Relaxed structures from a DFT study of these cases:
- butyl(dimethylamino)dimethylsilane adsorbed on bare TiN(100)
- the reaction SiMe2(nBu)(NMe2) → C8H20NSi* + H* (by C-H scission, with the H going to the surface's N; SiMe2(nBu)(NMe2) = butyl(dimethylamino)dimethylsilane) on bare TiN(100)
- the reaction SiMe2(nBu)(NMe2) → SiMe2(nBu)* + NMe2* (SiMe2(nBu)(NMe2) = butyl(dimethylamino)dimethylsilane) on bare TiN(100)
- the reaction SiMe2(nBu)(NMe2) → C8H20NSi* + H* (by C-H scission, on the surface's metal atoms; SiMe2(nBu)(NMe2) = butyl(dimethylamino)dimethylsilane) on bare TiN(100)

They can include metastable forms and reference structures, such as a clean host or a free molecule. Learned potentials proposed many of the starting structures, and made any amorphous part.

A slab (C8H21N53SiTi52), relaxed in r2SCAN+rVV10 with the first 52 atoms held:
135
Lattice="10.77 0 0 0 10.77 0 0 0 30" pbc="T T F"
N 0 0 6
Ti 2.071 0.414 6
N 4.142 0.828 6
Ti 6.214 1.243 6
N 8.285 1.657 6
Ti 10.356 2.071 6
N 1.657 2.485 6
Ti 3.728 2.9 6
N 5.799 3.314 6
Ti 7.87 3.728 6
N 9.942 4.142 6
Ti 1.243 4.557 6
N 3.314 4.971 6
Ti 5.385 5.385 6
N 7.456 5.799 6
Ti 9.527 6.214 6
N 0.828 6.628 6
Ti 2.9 7.042 6
N 4.971 7.456 6
Ti 7.042 7.87 6
N 9.113 8.285 6
Ti 0.414 8.699 6
N 2.485 9.113 6
Ti 4.557 9.527 6
N 6.628 9.942 6
Ti 8.699 10.356 6
Ti 0 0 8.112
N 2.071 0.414 8.112
Ti 4.142 0.828 8.112
N 6.214 1.243 8.112
Ti 8.285 1.657 8.112
N 10.356 2.071 8.112
Ti 1.657 2.485 8.112
N 3.728 2.9 8.112
Ti 5.799 3.314 8.112
N 7.87 3.728 8.112
Ti 9.942 4.142 8.112
N 1.243 4.557 8.112
Ti 3.314 4.971 8.112
N 5.385 5.385 8.112
Ti 7.456 5.799 8.112
N 9.527 6.214 8.112
Ti 0.828 6.628 8.112
N 2.9 7.042 8.112
Ti 4.971 7.456 8.112
N 7.042 7.87 8.112
Ti 9.113 8.285 8.112
N 0.414 8.699 8.112
Ti 2.485 9.113 8.112
N 4.557 9.527 8.112
Ti 6.628 9.942 8.112
N 8.699 10.356 8.112
N 10.769 -0.001 10.242
Ti 2.071 0.414 10.225
N 4.141 0.829 10.237
Ti 6.212 1.247 10.224
N 8.283 1.66 10.236
Ti 10.353 2.076 10.231
N 1.656 2.486 10.24
Ti 3.728 2.902 10.227
N 5.801 3.317 10.238
Ti 7.873 3.747 10.247
N 9.94 4.142 10.237
Ti 1.234 4.555 10.23
N 3.317 4.971 10.242
Ti 5.404 5.387 10.24
Ti 9.512 6.204 10.245
N 0.826 6.625 10.241
Ti 2.903 7.04 10.224
N 4.972 7.455 10.236
Ti 7.046 7.856 10.236
N 9.114 8.281 10.236
Ti 0.414 8.695 10.226
N 2.486 9.112 10.241
Ti 4.56 9.527 10.229
N 6.628 9.939 10.235
Ti 8.696 10.351 10.229
N 7.458 5.801 10.259
Ti 4.14 0.827 12.232
Ti 8.279 1.649 12.226
Ti 1.66 2.483 12.236
Ti 5.798 3.312 12.232
Ti 3.31 4.967 12.234
Ti 0.837 6.631 12.231
Ti 4.963 7.456 12.231
Ti 9.12 8.29 12.232
Ti 2.485 9.114 12.236
Ti 6.622 9.945 12.229
Ti 0.001 10.768 12.236
Ti 9.946 4.137 12.251
Ti 7.462 5.807 12.341
N 2.07 0.414 12.393
N 6.213 1.242 12.376
N 10.357 2.063 12.388
N 3.727 2.897 12.396
N 7.869 3.719 12.396
N 1.248 4.555 12.395
N 5.377 5.383 12.387
N 9.538 6.219 12.384
N 2.9 7.041 12.397
N 7.037 7.882 12.364
N 0.418 8.699 12.397
N 4.554 9.529 12.397
N 8.698 10.356 12.399
H 9.538 3.156 14.56
H 8.131 8.103 14.608
H 5.984 3.56 14.682
H 10.134 4.833 14.659
H 5.884 7.486 14.695
H 6.875 10.149 14.794
H 5.133 1.243 14.852
H 7.609 1.678 14.897
N 7.471 6.122 14.876
H 9.43 6.934 14.944
H 5.379 5.809 14.99
C 9.601 4.041 15.201
C 6.116 6.568 15.247
C 8.407 7.217 15.192
H 5.307 9.643 15.446
C 6.529 3.401 15.624
C 6.166 10.292 15.621
C 5.757 0.982 15.715
C 6.945 1.936 15.735
Si 7.927 4.643 15.775
H 10.237 3.771 16.048
H 6.04 6.811 16.317
H 8.358 7.503 16.252
H 5.796 3.63 16.409
H 6.68 9.952 16.526
H 5.138 1.147 16.604
H 7.538 1.77 16.644
C 8.096 5.056 17.599
H 8.976 5.668 17.808
H 7.221 5.571 18.003
H 8.211 4.125 18.162

A slab (C8H21N53SiTi52), relaxed in r2SCAN+rVV10 with the first 52 atoms held:
135
Lattice="10.77 0 0 0 10.77 0 0 0 30" pbc="T T F"
N 0 0 6
Ti 2.071 0.414 6
N 4.142 0.828 6
Ti 6.214 1.243 6
N 8.285 1.657 6
Ti 10.356 2.071 6
N 1.657 2.485 6
Ti 3.728 2.9 6
N 5.799 3.314 6
Ti 7.87 3.728 6
N 9.942 4.142 6
Ti 1.243 4.557 6
N 3.314 4.971 6
Ti 5.385 5.385 6
N 7.456 5.799 6
Ti 9.527 6.214 6
N 0.828 6.628 6
Ti 2.9 7.042 6
N 4.971 7.456 6
Ti 7.042 7.87 6
N 9.113 8.285 6
Ti 0.414 8.699 6
N 2.485 9.113 6
Ti 4.557 9.527 6
N 6.628 9.942 6
Ti 8.699 10.356 6
Ti 0 0 8.112
N 2.071 0.414 8.112
Ti 4.142 0.828 8.112
N 6.214 1.243 8.112
Ti 8.285 1.657 8.112
N 10.356 2.071 8.112
Ti 1.657 2.485 8.112
N 3.728 2.9 8.112
Ti 5.799 3.314 8.112
N 7.87 3.728 8.112
Ti 9.942 4.142 8.112
N 1.243 4.557 8.112
Ti 3.314 4.971 8.112
N 5.385 5.385 8.112
Ti 7.456 5.799 8.112
N 9.527 6.214 8.112
Ti 0.828 6.628 8.112
N 2.9 7.042 8.112
Ti 4.971 7.456 8.112
N 7.042 7.87 8.112
Ti 9.113 8.285 8.112
N 0.414 8.699 8.112
Ti 2.485 9.113 8.112
N 4.557 9.527 8.112
Ti 6.628 9.942 8.112
N 8.699 10.356 8.112
Ti 2.072 0.407 10.228
N 4.142 0.827 10.239
Ti 6.214 1.24 10.225
N 8.286 1.657 10.24
Ti 10.356 2.077 10.224
N 1.656 2.488 10.239
Ti 3.726 2.902 10.225
N 5.799 3.314 10.238
Ti 7.872 3.729 10.225
N 9.944 4.145 10.238
Ti 1.244 4.577 10.244
N 3.311 4.973 10.234
Ti 5.375 5.385 10.226
N 7.458 5.8 10.24
Ti 9.545 6.217 10.233
N 4.968 7.454 10.239
Ti 7.046 7.871 10.226
N 9.116 8.285 10.235
Ti 0.422 8.684 10.242
N 2.485 9.111 10.24
Ti 4.552 9.521 10.23
N 6.628 9.94 10.241
Ti 8.702 10.355 10.226
N 0.001 10.768 10.239
N 0.829 6.629 10.26
Ti 2.882 7.04 10.252
Ti 10.766 0.009 12.227
Ti 4.145 0.831 12.232
Ti 8.284 1.656 12.236
Ti 1.659 2.477 12.228
Ti 5.804 3.312 12.23
Ti 9.941 4.135 12.231
Ti 3.316 4.962 12.241
Ti 7.451 5.795 12.228
Ti 4.977 7.453 12.23
Ti 9.107 8.29 12.231
Ti 6.629 9.942 12.236
Ti 0.827 6.638 12.344
Ti 2.489 9.122 12.251
N 2.072 0.42 12.392
N 6.215 1.243 12.394
N 10.356 2.071 12.397
N 3.731 2.893 12.376
N 7.87 3.727 12.396
N 1.241 4.547 12.386
N 5.388 5.382 12.391
N 9.516 6.209 12.365
N 2.907 7.043 12.4
N 7.042 7.868 12.398
N 0.41 8.713 12.379
N 4.563 9.529 12.393
N 8.698 10.358 12.397
H 2.747 4.536 14.466
H 9.298 7.273 14.6
H 3.274 8.998 14.609
H 9.915 5.12 14.748
H 4.104 6.693 14.822
H 1.591 9.541 14.82
H 4.429 4.361 14.941
N 0.531 6.693 14.88
H 10.419 8.629 14.871
H 0.815 4.592 15.002
C 10.175 7.609 15.166
H 1.942 2.32 15.3
C 3.453 4.709 15.296
C 0.08 5.344 15.276
C 2.413 8.995 15.291
H 3.656 1.97 15.511
C 3.523 6.201 15.612
Si 1.972 7.25 15.809
C 2.774 2.381 16.011
H 9.896 7.597 16.227
H 2.722 9.585 16.159
H 10.636 5.278 16.352
C 3.013 3.819 16.453
H 4.097 6.349 16.537
H 2.529 1.734 16.855
H 2.102 4.219 16.911
H 3.782 3.852 17.233
C 1.515 7.288 17.632
H 0.727 8.009 17.857
H 1.201 6.315 18.017
H 2.398 7.587 18.203

A slab (C8H21N53SiTi52), relaxed in r2SCAN+rVV10 with the first 52 atoms held:
135
Lattice="10.77 0 0 0 10.77 0 0 0 30" pbc="T T F"
N 0 0 6
Ti 2.071 0.414 6
N 4.142 0.828 6
Ti 6.214 1.243 6
N 8.285 1.657 6
Ti 10.356 2.071 6
N 1.657 2.485 6
Ti 3.728 2.9 6
N 5.799 3.314 6
Ti 7.87 3.728 6
N 9.942 4.142 6
Ti 1.243 4.557 6
N 3.314 4.971 6
Ti 5.385 5.385 6
N 7.456 5.799 6
Ti 9.527 6.214 6
N 0.828 6.628 6
Ti 2.9 7.042 6
N 4.971 7.456 6
Ti 7.042 7.87 6
N 9.113 8.285 6
Ti 0.414 8.699 6
N 2.485 9.113 6
Ti 4.557 9.527 6
N 6.628 9.942 6
Ti 8.699 10.356 6
Ti 0 0 8.112
N 2.071 0.414 8.112
Ti 4.142 0.828 8.112
N 6.214 1.243 8.112
Ti 8.285 1.657 8.112
N 10.356 2.071 8.112
Ti 1.657 2.485 8.112
N 3.728 2.9 8.112
Ti 5.799 3.314 8.112
N 7.87 3.728 8.112
Ti 9.942 4.142 8.112
N 1.243 4.557 8.112
Ti 3.314 4.971 8.112
N 5.385 5.385 8.112
Ti 7.456 5.799 8.112
N 9.527 6.214 8.112
Ti 0.828 6.628 8.112
N 2.9 7.042 8.112
Ti 4.971 7.456 8.112
N 7.042 7.87 8.112
Ti 9.113 8.285 8.112
N 0.414 8.699 8.112
Ti 2.485 9.113 8.112
N 4.557 9.527 8.112
Ti 6.628 9.942 8.112
N 8.699 10.356 8.112
Ti 2.075 0.414 10.225
N 4.143 0.827 10.235
Ti 6.216 1.225 10.233
N 8.285 1.654 10.237
Ti 10.356 2.068 10.227
N 1.657 2.485 10.241
Ti 3.729 2.898 10.228
N 5.8 3.312 10.239
Ti 7.871 3.723 10.225
N 9.941 4.142 10.241
Ti 1.243 4.557 10.228
N 3.314 4.97 10.237
Ti 5.384 5.391 10.224
N 7.456 5.801 10.236
Ti 9.527 6.217 10.229
N 0.828 6.628 10.239
Ti 2.9 7.043 10.227
N 4.972 7.46 10.236
Ti 7.042 7.89 10.243
N 9.111 8.285 10.241
Ti 0.406 8.697 10.232
N 2.487 9.114 10.239
Ti 4.574 9.53 10.239
Ti 8.683 10.349 10.244
N 10.767 10.768 10.243
N 6.628 9.942 10.258
Ti 0.007 0 12.235
Ti 4.135 0.83 12.232
Ti 8.291 1.661 12.232
Ti 1.656 2.485 12.237
Ti 5.797 3.32 12.226
Ti 9.942 4.141 12.236
Ti 3.313 4.97 12.234
Ti 7.457 5.789 12.224
Ti 0.83 6.625 12.238
Ti 4.972 7.455 12.231
Ti 9.114 8.278 12.248
Ti 2.481 9.112 12.228
Ti 6.623 9.948 12.345
N 2.07 0.414 12.397
N 6.21 1.256 12.36
N 10.358 2.071 12.397
N 3.728 2.901 12.397
N 7.87 3.728 12.397
N 1.244 4.556 12.397
N 5.385 5.383 12.387
N 9.527 6.207 12.392
N 2.899 7.042 12.38
N 7.043 7.862 12.388
N 0.418 8.697 12.4
N 4.547 9.523 12.385
N 8.707 10.358 12.388
H 5.721 6.901 14.531
H 5.112 1.023 14.668
H 7.347 1.419 14.655
H 8.507 7.2 14.739
H 9.132 8.857 14.789
H 8.557 0.151 14.949
H 3.484 5.771 14.86
H 1.437 7.254 14.926
H 3.676 8.271 14.9
H 4.423 10.171 14.901
N 6.539 10.258 14.858
C 5.226 0.07 15.199
C 7.559 0.497 15.211
C 8.549 8.11 15.343
C 5.555 7.389 15.502
H 1.157 5.704 15.735
C 3.232 6.365 15.749
C 4.06 7.647 15.716
C 1.734 6.63 15.779
Si 6.835 8.739 15.771
H 5.879 6.623 16.225
H 9.125 7.876 16.242
H 5.14 0.289 16.272
H 7.529 0.753 16.278
H 3.529 5.757 16.611
H 3.89 8.212 16.641
H 1.443 7.169 16.685
C 6.791 9.129 17.608
H 5.821 9.505 17.941
H 7.551 9.853 17.907
H 6.987 8.209 18.165

A slab (C8H21N53SiTi52), relaxed in r2SCAN+rVV10 with the first 52 atoms held:
135
Lattice="10.77 0 0 0 10.77 0 0 0 30" pbc="T T F"
N 0 0 6
Ti 2.071 0.414 6
N 4.142 0.828 6
Ti 6.214 1.243 6
N 8.285 1.657 6
Ti 10.356 2.071 6
N 1.657 2.485 6
Ti 3.728 2.9 6
N 5.799 3.314 6
Ti 7.87 3.728 6
N 9.942 4.142 6
Ti 1.243 4.557 6
N 3.314 4.971 6
Ti 5.385 5.385 6
N 7.456 5.799 6
Ti 9.527 6.214 6
N 0.828 6.628 6
Ti 2.9 7.042 6
N 4.971 7.456 6
Ti 7.042 7.87 6
N 9.113 8.285 6
Ti 0.414 8.699 6
N 2.485 9.113 6
Ti 4.557 9.527 6
N 6.628 9.942 6
Ti 8.699 10.356 6
Ti 0 0 8.112
N 2.071 0.414 8.112
Ti 4.142 0.828 8.112
N 6.214 1.243 8.112
Ti 8.285 1.657 8.112
N 10.356 2.071 8.112
Ti 1.657 2.485 8.112
N 3.728 2.9 8.112
Ti 5.799 3.314 8.112
N 7.87 3.728 8.112
Ti 9.942 4.142 8.112
N 1.243 4.557 8.112
Ti 3.314 4.971 8.112
N 5.385 5.385 8.112
Ti 7.456 5.799 8.112
N 9.527 6.214 8.112
Ti 0.828 6.628 8.112
N 2.9 7.042 8.112
Ti 4.971 7.456 8.112
N 7.042 7.87 8.112
Ti 9.113 8.285 8.112
N 0.414 8.699 8.112
Ti 2.485 9.113 8.112
N 4.557 9.527 8.112
Ti 6.628 9.942 8.112
N 8.699 10.356 8.112
Ti 2.082 0.413 10.229
N 4.145 0.828 10.236
Ti 6.21 1.225 10.246
N 8.283 1.656 10.236
Ti 10.356 2.07 10.226
N 1.658 2.485 10.241
Ti 3.73 2.892 10.231
N 5.8 3.311 10.24
Ti 7.87 3.723 10.225
N 9.941 4.141 10.24
Ti 1.242 4.559 10.229
N 3.314 4.97 10.239
Ti 5.384 5.389 10.223
N 7.455 5.802 10.241
Ti 9.527 6.213 10.228
N 0.828 6.628 10.235
Ti 2.898 7.045 10.225
N 4.971 7.46 10.238
Ti 7.038 7.887 10.238
N 9.111 8.285 10.236
Ti 0.411 8.696 10.23
N 2.489 9.114 10.235
Ti 4.573 9.536 10.248
Ti 8.682 10.354 10.233
N -0.001 10.769 10.242
N 6.628 9.942 10.258
Ti 0.006 0 12.229
Ti 8.288 1.664 12.231
Ti 1.654 2.488 12.236
Ti 5.799 3.324 12.23
Ti 9.941 4.143 12.235
Ti 3.313 4.969 12.232
Ti 7.456 5.795 12.233
Ti 0.825 6.624 12.237
Ti 4.97 7.453 12.232
Ti 9.114 8.279 12.23
Ti 2.482 9.105 12.227
Ti 4.137 0.832 12.253
Ti 6.633 9.946 12.342
N 2.065 0.413 12.389
N 6.216 1.255 12.385
N 10.357 2.071 12.397
N 3.726 2.905 12.392
N 7.87 3.73 12.396
N 1.242 4.556 12.397
N 5.384 5.385 12.396
N 9.525 6.211 12.395
N 2.898 7.041 12.376
N 7.043 7.862 12.384
N 0.414 8.699 12.394
N 4.549 9.522 12.396
N 8.712 10.356 12.366
H 3.398 0.19 14.541
H 8.543 0.574 14.647
H 4.785 1.314 14.608
H 0.689 7.302 14.722
H 4.964 7.739 14.685
H 8.75 9.035 14.744
H 2.673 8.702 14.813
H 6.99 1.391 14.941
H 2.982 6.202 14.896
N 6.906 10.042 14.881
H 7.349 7.972 14.985
C 7.604 0.53 15.21
C 4.218 0.559 15.167
C 7.79 8.927 15.266
H 0.638 5.716 15.518
C 1.021 6.735 15.602
C 4.626 8.229 15.608
C 2.537 6.767 15.723
C 3.1 8.182 15.684
Si 5.346 9.958 15.757
H 3.755 1.084 16.006
H 7.858 0.59 16.277
H 8.012 8.93 16.343
H 5.048 7.622 16.419
H 0.539 7.208 16.463
H 2.857 6.272 16.647
H 2.74 8.744 16.557
C 5.645 10.255 17.587
H 5.937 0.515 17.802
H 6.402 9.591 18.01
H 4.713 10.066 18.128

A slab (C8H21N53SiTi52), relaxed in r2SCAN+rVV10 with the first 52 atoms held:
135
Lattice="10.77 0 0 0 10.77 0 0 0 30" pbc="T T F"
N 0 0 6
Ti 2.071 0.414 6
N 4.142 0.828 6
Ti 6.214 1.243 6
N 8.285 1.657 6
Ti 10.356 2.071 6
N 1.657 2.485 6
Ti 3.728 2.9 6
N 5.799 3.314 6
Ti 7.87 3.728 6
N 9.942 4.142 6
Ti 1.243 4.557 6
N 3.314 4.971 6
Ti 5.385 5.385 6
N 7.456 5.799 6
Ti 9.527 6.214 6
N 0.828 6.628 6
Ti 2.9 7.042 6
N 4.971 7.456 6
Ti 7.042 7.87 6
N 9.113 8.285 6
Ti 0.414 8.699 6
N 2.485 9.113 6
Ti 4.557 9.527 6
N 6.628 9.942 6
Ti 8.699 10.356 6
Ti 0 0 8.112
N 2.071 0.414 8.112
Ti 4.142 0.828 8.112
N 6.214 1.243 8.112
Ti 8.285 1.657 8.112
N 10.356 2.071 8.112
Ti 1.657 2.485 8.112
N 3.728 2.9 8.112
Ti 5.799 3.314 8.112
N 7.87 3.728 8.112
Ti 9.942 4.142 8.112
N 1.243 4.557 8.112
Ti 3.314 4.971 8.112
N 5.385 5.385 8.112
Ti 7.456 5.799 8.112
N 9.527 6.214 8.112
Ti 0.828 6.628 8.112
N 2.9 7.042 8.112
Ti 4.971 7.456 8.112
N 7.042 7.87 8.112
Ti 9.113 8.285 8.112
N 0.414 8.699 8.112
Ti 2.485 9.113 8.112
N 4.557 9.527 8.112
Ti 6.628 9.942 8.112
N 8.699 10.356 8.112
N 0.001 0.002 10.24
Ti 2.064 0.428 10.243
N 4.138 0.828 10.233
Ti 6.207 1.241 10.226
N 8.287 1.659 10.236
Ti 10.373 2.073 10.249
Ti 3.711 2.895 10.23
N 5.798 3.314 10.238
Ti 7.881 3.731 10.224
N 9.945 4.14 10.235
Ti 1.241 4.539 10.246
N 3.313 4.969 10.237
Ti 5.386 5.385 10.227
N 7.458 5.8 10.237
Ti 9.53 6.209 10.229
N 0.829 6.625 10.242
Ti 2.899 7.038 10.223
N 4.97 7.456 10.24
Ti 7.042 7.871 10.227
N 9.114 8.285 10.241
Ti 0.414 8.705 10.23
N 2.484 9.115 10.241
Ti 4.554 9.528 10.226
N 6.629 9.942 10.24
Ti 8.704 10.359 10.227
N 1.657 2.485 10.261
Ti 4.148 0.822 12.231
Ti 8.273 1.656 12.222
Ti 5.803 3.318 12.224
Ti 9.941 4.141 12.249
Ti 3.314 4.979 12.231
Ti 7.456 5.8 12.233
Ti 0.829 6.634 12.232
Ti 4.972 7.458 12.236
Ti 9.111 8.283 12.236
Ti 2.488 9.106 12.231
Ti 6.628 9.941 12.235
Ti 1.668 2.479 12.334
Ti 10.764 10.766 12.252
N 2.075 0.404 12.384
N 6.213 1.244 12.397
N 10.348 2.07 12.391
N 3.74 2.906 12.355
N 7.864 3.728 12.377
N 1.247 4.564 12.394
N 5.386 5.386 12.397
N 9.526 6.217 12.385
N 2.901 7.043 12.395
N 7.042 7.871 12.395
N 0.414 8.695 12.4
N 4.557 9.524 12.397
N 8.692 10.354 12.388
H 4.062 1.822 14.499
H 10.39 4.469 14.52
H 9.92 0.701 14.56
H 9.021 3.347 14.676
H 3.47 4.029 14.73
H 8.068 5.499 14.85
H 0.656 10.546 14.796
H 2.937 0.496 14.908
N 2.106 2.447 14.969
H 1.807 4.541 15.081
C 3.236 1.517 15.154
C 9.633 4.072 15.222
H 10.129 6.836 15.216
C 10.69 0.427 15.286
C 2.571 3.802 15.316
C 8.751 5.236 15.669
Si 0.749 1.93 16.017
C 9.539 6.476 16.066
H 10.208 10.597 16.063
H 3.624 1.537 16.181
C 10.361 3.364 16.363
H 2.85 3.891 16.377
H 8.877 7.287 16.376
H 8.114 4.905 16.497
H 10.225 6.273 16.892
H 0.163 4.088 16.957
H 9.611 2.959 17.058
H 1.988 0.511 17.67
C 1.421 1.443 17.702
H 2.062 2.213 18.138
H 0.583 1.291 18.388

A slab (C8H21N53SiTi52), relaxed in r2SCAN+rVV10 with the first 52 atoms held:
135
Lattice="10.77 0 0 0 10.77 0 0 0 30" pbc="T T F"
N 0 0 6
Ti 2.071 0.414 6
N 4.142 0.828 6
Ti 6.214 1.243 6
N 8.285 1.657 6
Ti 10.356 2.071 6
N 1.657 2.485 6
Ti 3.728 2.9 6
N 5.799 3.314 6
Ti 7.87 3.728 6
N 9.942 4.142 6
Ti 1.243 4.557 6
N 3.314 4.971 6
Ti 5.385 5.385 6
N 7.456 5.799 6
Ti 9.527 6.214 6
N 0.828 6.628 6
Ti 2.9 7.042 6
N 4.971 7.456 6
Ti 7.042 7.87 6
N 9.113 8.285 6
Ti 0.414 8.699 6
N 2.485 9.113 6
Ti 4.557 9.527 6
N 6.628 9.942 6
Ti 8.699 10.356 6
Ti 0 0 8.112
N 2.071 0.414 8.112
Ti 4.142 0.828 8.112
N 6.214 1.243 8.112
Ti 8.285 1.657 8.112
N 10.356 2.071 8.112
Ti 1.657 2.485 8.112
N 3.728 2.9 8.112
Ti 5.799 3.314 8.112
N 7.87 3.728 8.112
Ti 9.942 4.142 8.112
N 1.243 4.557 8.112
Ti 3.314 4.971 8.112
N 5.385 5.385 8.112
Ti 7.456 5.799 8.112
N 9.527 6.214 8.112
Ti 0.828 6.628 8.112
N 2.9 7.042 8.112
Ti 4.971 7.456 8.112
N 7.042 7.87 8.112
Ti 9.113 8.285 8.112
N 0.414 8.699 8.112
Ti 2.485 9.113 8.112
N 4.557 9.527 8.112
Ti 6.628 9.942 8.112
N 8.699 10.356 8.112
N 0.001 0 10.239
Ti 2.066 0.412 10.236
N 4.14 0.828 10.245
Ti 6.213 1.24 10.226
N 8.284 1.657 10.24
Ti 10.359 2.064 10.235
N 1.657 2.485 10.241
Ti 3.726 2.902 10.233
N 5.799 3.312 10.24
Ti 7.869 3.729 10.223
N 9.944 4.142 10.243
Ti 1.251 4.557 10.231
N 3.314 4.971 10.238
Ti 5.38 5.382 10.231
N 7.455 5.799 10.241
Ti 9.528 6.216 10.222
N 0.828 6.629 10.241
Ti 2.898 7.04 10.234
N 4.97 7.455 10.238
Ti 7.041 7.87 10.224
N 9.114 8.286 10.242
Ti 0.42 8.707 10.24
N 2.485 9.113 10.239
Ti 4.548 9.527 10.229
N 6.627 9.941 10.243
Ti 8.706 10.358 10.229
Ti 4.138 0.828 12.243
Ti 8.281 1.658 12.235
Ti 1.663 2.488 12.24
Ti 5.801 3.311 12.234
Ti 9.939 4.144 12.235
Ti 7.457 5.797 12.235
Ti 0.823 6.627 12.232
Ti 4.977 7.453 12.23
Ti 9.108 8.282 12.235
Ti 6.628 9.943 12.236
Ti 10.767 0.002 12.257
Ti 3.316 4.971 12.253
Ti 2.488 9.111 12.251
N 2.073 0.417 12.382
N 6.214 1.242 12.396
N 10.354 2.079 12.385
N 3.731 2.897 12.39
N 7.871 3.727 12.392
N 1.238 4.558 12.389
N 5.39 5.385 12.387
N 9.525 6.213 12.392
N 2.9 7.041 12.38
N 7.042 7.87 12.393
N 0.41 8.694 12.398
N 4.563 9.528 12.387
N 8.693 10.356 12.387
H 0.097 0.959 14.539
H 2.591 5.395 14.614
H 3.481 8.799 14.58
H 4.168 4.565 14.748
H 1.705 8.82 14.761
H 10.634 9.971 14.801
H 1.466 3.09 15.164
C 10.71 0.177 15.293
H 3.05 2.361 15.334
C 3.388 5.094 15.306
C 2.655 8.968 15.287
H 4.827 10.427 15.613
H 3.835 6.011 15.694
H 9.739 0.376 15.754
N 2.745 10.303 15.837
C 2.265 2.886 15.893
H 2.732 8.171 16.046
C 2.823 4.21 16.408
C 4.063 10.556 16.391
Si 1.324 0.231 16.551
H 4.137 0.808 16.764
C 1.724 1.999 17.019
H 2.037 4.746 16.95
H 3.607 3.994 17.142
H 4.319 9.873 17.217
H 0.821 2.451 17.446
H 2.447 1.979 17.845
H 0.526 9.031 17.848
C 0.78 10.068 18.085
H 10.666 10.524 18.538
H 1.568 10.051 18.842

A slab (C8H21N53SiTi52), relaxed in r2SCAN+rVV10 with the first 52 atoms held:
135
Lattice="10.77 0 0 0 10.77 0 0 0 30" pbc="T T F"
N 0 0 6
Ti 2.071 0.414 6
N 4.142 0.828 6
Ti 6.214 1.243 6
N 8.285 1.657 6
Ti 10.356 2.071 6
N 1.657 2.485 6
Ti 3.728 2.9 6
N 5.799 3.314 6
Ti 7.87 3.728 6
N 9.942 4.142 6
Ti 1.243 4.557 6
N 3.314 4.971 6
Ti 5.385 5.385 6
N 7.456 5.799 6
Ti 9.527 6.214 6
N 0.828 6.628 6
Ti 2.9 7.042 6
N 4.971 7.456 6
Ti 7.042 7.87 6
N 9.113 8.285 6
Ti 0.414 8.699 6
N 2.485 9.113 6
Ti 4.557 9.527 6
N 6.628 9.942 6
Ti 8.699 10.356 6
Ti 0 0 8.112
N 2.071 0.414 8.112
Ti 4.142 0.828 8.112
N 6.214 1.243 8.112
Ti 8.285 1.657 8.112
N 10.356 2.071 8.112
Ti 1.657 2.485 8.112
N 3.728 2.9 8.112
Ti 5.799 3.314 8.112
N 7.87 3.728 8.112
Ti 9.942 4.142 8.112
N 1.243 4.557 8.112
Ti 3.314 4.971 8.112
N 5.385 5.385 8.112
Ti 7.456 5.799 8.112
N 9.527 6.214 8.112
Ti 0.828 6.628 8.112
N 2.9 7.042 8.112
Ti 4.971 7.456 8.112
N 7.042 7.87 8.112
Ti 9.113 8.285 8.112
N 0.414 8.699 8.112
Ti 2.485 9.113 8.112
N 4.557 9.527 8.112
Ti 6.628 9.942 8.112
N 8.699 10.356 8.112
N 10.766 0.003 10.241
Ti 2.063 0.416 10.225
N 4.143 0.828 10.233
Ti 6.221 1.247 10.226
N 8.284 1.664 10.235
Ti 10.348 2.093 10.234
N 1.653 2.484 10.239
Ti 3.72 2.901 10.23
N 5.803 3.318 10.236
Ti 7.897 3.751 10.246
Ti 1.212 4.545 10.23
N 3.314 4.97 10.238
Ti 5.409 5.389 10.23
Ti 9.515 6.186 10.233
N 0.827 6.625 10.239
Ti 2.905 7.039 10.216
N 4.973 7.454 10.232
Ti 7.046 7.854 10.223
N 9.115 8.278 10.229
Ti 0.412 8.697 10.23
N 2.487 9.111 10.236
Ti 4.56 9.524 10.22
N 6.629 9.937 10.23
Ti 8.699 10.359 10.233
N 9.941 4.141 10.265
N 7.458 5.801 10.254
Ti 4.162 0.817 12.228
Ti 8.187 1.631 12.225
Ti 1.757 2.494 12.228
Ti 5.777 3.323 12.229
Ti 3.32 4.984 12.227
Ti 0.855 6.647 12.229
Ti 4.964 7.455 12.227
Ti 9.11 8.27 12.225
Ti 2.502 9.109 12.232
Ti 6.62 9.925 12.225
Ti 0.014 10.671 12.231
N 2.074 0.41 12.39
N 6.205 1.237 12.381
N 3.733 2.902 12.406
N 7.859 3.716 12.359
Ti 9.91 4.262 12.435
N 1.255 4.555 12.372
N 5.379 5.389 12.384
Ti 7.438 5.818 12.351
N 9.536 6.228 12.372
N 2.906 7.041 12.391
N 7.03 7.882 12.351
N 0.424 8.689 12.409
N 4.556 9.524 12.392
N 8.697 10.352 12.394
N 10.367 2.02 12.487
H 10.321 2.273 13.485
H 8.188 8.118 14.538
H 6.239 3.483 14.624
H 7.877 1.589 14.726
C 9.848 4.115 14.695
H 7.062 10.068 14.717
N 7.603 6.097 14.762
H 9.533 6.966 14.8
H 5.931 7.375 14.798
H 5.379 1.197 14.919
H 10.655 4.775 15.045
H 5.551 5.661 15.045
H 10.108 3.13 15.122
C 8.509 7.218 15.078
C 6.268 6.446 15.275
C 6.875 3.343 15.511
Si 8.285 4.598 15.521
C 7.281 1.878 15.609
H 5.579 9.601 15.574
C 6.459 10.245 15.619
C 6.083 0.943 15.72
H 8.483 7.466 16.146
H 6.221 3.584 16.36
H 6.279 6.626 16.36
H 7.953 1.721 16.462
H 7.078 9.925 16.461
H 5.562 1.138 16.663
C 8.549 4.981 17.35
H 9.403 5.64 17.519
H 7.675 5.418 17.842
H 8.77 4.041 17.867
